Relaxed structures from a DFT study of monolayer GaS on a polar monolayer of α-In2Se3-type Ga2S3; 1×1 on 1×1 cells, the polar layer strained to fit

They can include metastable forms, forms that only their symmetry keeps from distorting, and reference structures, such as a clean host or a free molecule. Many lattices were held, and may come from another functional.

A free-standing sheet (2 Ga and 3 S atoms), relaxed in r2SCAN+rVV10 with the lattice free:
5
Lattice="3.1114 -1.7964 0 3.1114 1.7964 0 0 0 20" pbc="T T F"
S 0 0 7.046
Ga 2.074 0 8.09
S 2.074 0 10.279
Ga 4.149 0 11.824
S 0 0 12.953

A free-standing sheet (2 Ga and 3 S atoms), relaxed in r2SCAN+rVV10:
5
Lattice="3.0972 -1.7882 0 3.0972 1.7882 0 0 0 20" pbc="T T F"
S 0 0 7.039
Ga 2.065 0 8.09
S 2.065 0 10.279
Ga 4.13 0 11.825
S 0 0 12.961

A free-standing sheet (2 Ga and 3 S atoms), relaxed in rev-vdW-DF2 with the lattice free:
5
Lattice="3.132 -1.8082 0 3.132 1.8082 0 0 0 20" pbc="T T F"
S 0 0 7.018
Ga 2.088 0 8.078
S 2.088 0 10.288
Ga 4.176 0 11.832
S 0 0 12.978

A free-standing sheet (2 Ga and 3 S atoms), relaxed in rev-vdW-DF2:
5
Lattice="3.118 -1.8002 0 3.118 1.8002 0 0 0 20" pbc="T T F"
S 0 0 7.012
Ga 2.079 0 8.08
S 2.079 0 10.289
Ga 4.157 0 11.836
S 0 0 12.988

A free-standing sheet (4 Ga and 5 S atoms), loosely relaxed in rev-vdW-DF2:
9
Lattice="3.1181 -1.8002 0 3.1181 1.8002 0 0 0 28" pbc="T T F"
S 4.157 0 6.846
Ga 0 0 7.914
S 0 0 10.124
Ga 2.079 0 11.67
S 4.157 0 12.824
S 4.157 0 16.53
Ga 0 0 17.624
Ga 0 0 20.077
S 4.157 0 21.17

A free-standing sheet (4 Ga and 5 S atoms), loosely relaxed in rev-vdW-DF2:
9
Lattice="3.1181 -1.8002 0 3.1181 1.8002 0 0 0 28" pbc="T T F"
S 4.157 0 7.146
Ga 0 0 8.213
S 0 0 10.424
Ga 2.079 0 11.969
S 4.157 0 13.122
S 2.079 0 16.24
Ga 4.157 0 17.333
Ga 4.157 0 19.786
S 2.079 0 20.879

A free-standing sheet (4 Ga and 5 S atoms), loosely relaxed in rev-vdW-DF2:
9
Lattice="3.1181 -1.8002 0 3.1181 1.8002 0 0 0 28" pbc="T T F"
S 4.157 0 7.16
Ga 0 0 8.228
S 0 0 10.439
Ga 2.079 0 11.984
S 4.157 0 13.138
S 2.079 0 16.221
Ga 0 0 17.314
Ga 0 0 19.768
S 2.079 0 20.861

A free-standing sheet (4 Ga and 5 S atoms), loosely relaxed in rev-vdW-DF2:
9
Lattice="3.1181 -1.8002 0 3.1181 1.8002 0 0 0 28" pbc="T T F"
S 4.157 0 7.165
Ga 0 0 8.233
S 0 0 10.443
Ga 2.079 0 11.989
S 4.157 0 13.142
S 0 0 16.215
Ga 4.157 0 17.309
Ga 4.157 0 19.762
S 0 0 20.855

A free-standing sheet (4 Ga and 5 S atoms), loosely relaxed in rev-vdW-DF2:
9
Lattice="3.1181 -1.8002 0 3.1181 1.8002 0 0 0 28" pbc="T T F"
S 4.157 0 6.847
Ga 0 0 7.915
S 0 0 10.125
Ga 2.079 0 11.671
S 4.157 0 12.825
S 4.157 0 16.529
Ga 2.079 0 17.623
Ga 2.079 0 20.076
S 4.157 0 21.169

A free-standing sheet (4 Ga and 5 S atoms), relaxed in r2SCAN+rVV10:
9
Lattice="3.0972 -1.7882 0 3.0972 1.7882 0 0 0 28" pbc="T T F"
S 4.13 0 7.18
Ga 0 0 8.231
S 0 0 10.421
Ga 2.065 0 11.967
S 4.13 0 13.103
S 0 0 16.258
Ga 2.065 0 17.333
Ga 2.065 0 19.77
S 0 0 20.847

A free-standing sheet (4 Ga and 5 S atoms), loosely relaxed in rev-vdW-DF2:
9
Lattice="3.1181 -1.8002 0 3.1181 1.8002 0 0 0 28" pbc="T T F"
S 2.079 0 7.142
Ga 0 0 8.293
S 4.157 0 9.84
Ga 4.157 0 12.05
S 2.079 0 13.118
S 4.157 0 16.245
Ga 0 0 17.338
Ga 0 0 19.792
S 4.157 0 20.885

A free-standing sheet (4 Ga and 5 S atoms), loosely relaxed in rev-vdW-DF2:
9
Lattice="3.1181 -1.8002 0 3.1181 1.8002 0 0 0 28" pbc="T T F"
S 2.079 0 6.836
Ga 0 0 7.988
S 4.157 0 9.534
Ga 4.157 0 11.744
S 2.079 0 12.813
S 2.079 0 16.542
Ga 4.157 0 17.636
Ga 4.157 0 20.089
S 2.079 0 21.183

A free-standing sheet (4 Ga and 5 S atoms), loosely relaxed in rev-vdW-DF2:
9
Lattice="3.1181 -1.8002 0 3.1181 1.8002 0 0 0 28" pbc="T T F"
S 2.079 0 6.837
Ga 0 0 7.988
S 4.157 0 9.535
Ga 4.157 0 11.745
S 2.079 0 12.814
S 2.079 0 16.541
Ga 0 0 17.636
Ga 0 0 20.089
S 2.079 0 21.182

A free-standing sheet (4 Ga and 5 S atoms), loosely relaxed in rev-vdW-DF2:
9
Lattice="3.1181 -1.8002 0 3.1181 1.8002 0 0 0 28" pbc="T T F"
S 2.079 0 7.159
Ga 0 0 8.311
S 4.157 0 9.858
Ga 4.157 0 12.068
S 2.079 0 13.136
S 0 0 16.222
Ga 4.157 0 17.316
Ga 4.157 0 19.769
S 0 0 20.862

A free-standing sheet (4 Ga and 5 S atoms), loosely relaxed in rev-vdW-DF2:
9
Lattice="3.1181 -1.8002 0 3.1181 1.8002 0 0 0 28" pbc="T T F"
S 2.079 0 7.133
Ga 0 0 8.285
S 4.157 0 9.831
Ga 4.157 0 12.041
S 2.079 0 13.109
S 4.157 0 16.256
Ga 2.079 0 17.349
Ga 2.079 0 19.802
S 4.157 0 20.895

A free-standing sheet (4 Ga and 5 S atoms), relaxed in r2SCAN+rVV10:
9
Lattice="3.0972 -1.7882 0 3.0972 1.7882 0 0 0 28" pbc="T T F"
S 2.065 0 7.164
Ga 0 0 8.3
S 4.13 0 9.847
Ga 4.13 0 12.036
S 2.065 0 13.085
S 0 0 16.278
Ga 2.065 0 17.354
Ga 2.065 0 19.791
S 0 0 20.868

A free-standing sheet (4 Ga and 5 S atoms), relaxed in rev-vdW-DF2:
9
Lattice="3.1181 -1.8002 0 3.1181 1.8002 0 0 0 28" pbc="T T F"
S 4.157 0 7.168
Ga 0 0 8.235
S 0 0 10.446
Ga 2.079 0 11.992
S 4.157 0 13.145
S 0 0 16.212
Ga 2.079 0 17.305
Ga 2.079 0 19.759
S 0 0 20.852

A free-standing sheet (4 Ga and 5 S atoms), relaxed in rev-vdW-DF2:
9
Lattice="3.1181 -1.8002 0 3.1181 1.8002 0 0 0 28" pbc="T T F"
S 2.079 0 7.143
Ga 0 0 8.294
S 4.157 0 9.841
Ga 4.157 0 12.051
S 2.079 0 13.119
S 0 0 16.243
Ga 2.079 0 17.336
Ga 2.079 0 19.79
S 0 0 20.883

A free-standing sheet (2 Ga and 3 S atoms), relaxed in optB86b-vdW with the lattice free:
5
Lattice="3.1262 -1.8049 0 3.1262 1.8049 0 0 0 20" pbc="T T F"
S 0 0 7.018
Ga 2.084 0 8.08
S 2.084 0 10.288
Ga 4.168 0 11.83
S 0 0 12.977

A free-standing sheet (2 Ga and 3 S atoms), relaxed in optB86b-vdW:
5
Lattice="3.1107 -1.796 0 3.1107 1.796 0 0 0 20" pbc="T T F"
S 0 0 7.011
Ga 2.074 0 8.082
S 2.074 0 10.289
Ga 4.148 0 11.835
S 0 0 12.988

A free-standing sheet (4 Ga and 5 S atoms), relaxed in optB86b-vdW:
9
Lattice="3.1107 -1.796 0 3.1107 1.796 0 0 0 28" pbc="T T F"
S 4.148 0 7.162
Ga 0 0 8.233
S 0 0 10.441
Ga 2.074 0 11.986
S 4.148 0 13.141
S 0 0 16.217
Ga 2.074 0 17.313
Ga 2.074 0 19.762
S 0 0 20.858

A free-standing sheet (4 Ga and 5 S atoms), relaxed in optB86b-vdW:
9
Lattice="3.1107 -1.796 0 3.1107 1.796 0 0 0 28" pbc="T T F"
S 2.074 0 7.141
Ga 0 0 8.294
S 4.148 0 9.841
Ga 4.148 0 12.048
S 2.074 0 13.119
S 0 0 16.243
Ga 2.074 0 17.34
Ga 2.074 0 19.789
S 0 0 20.885
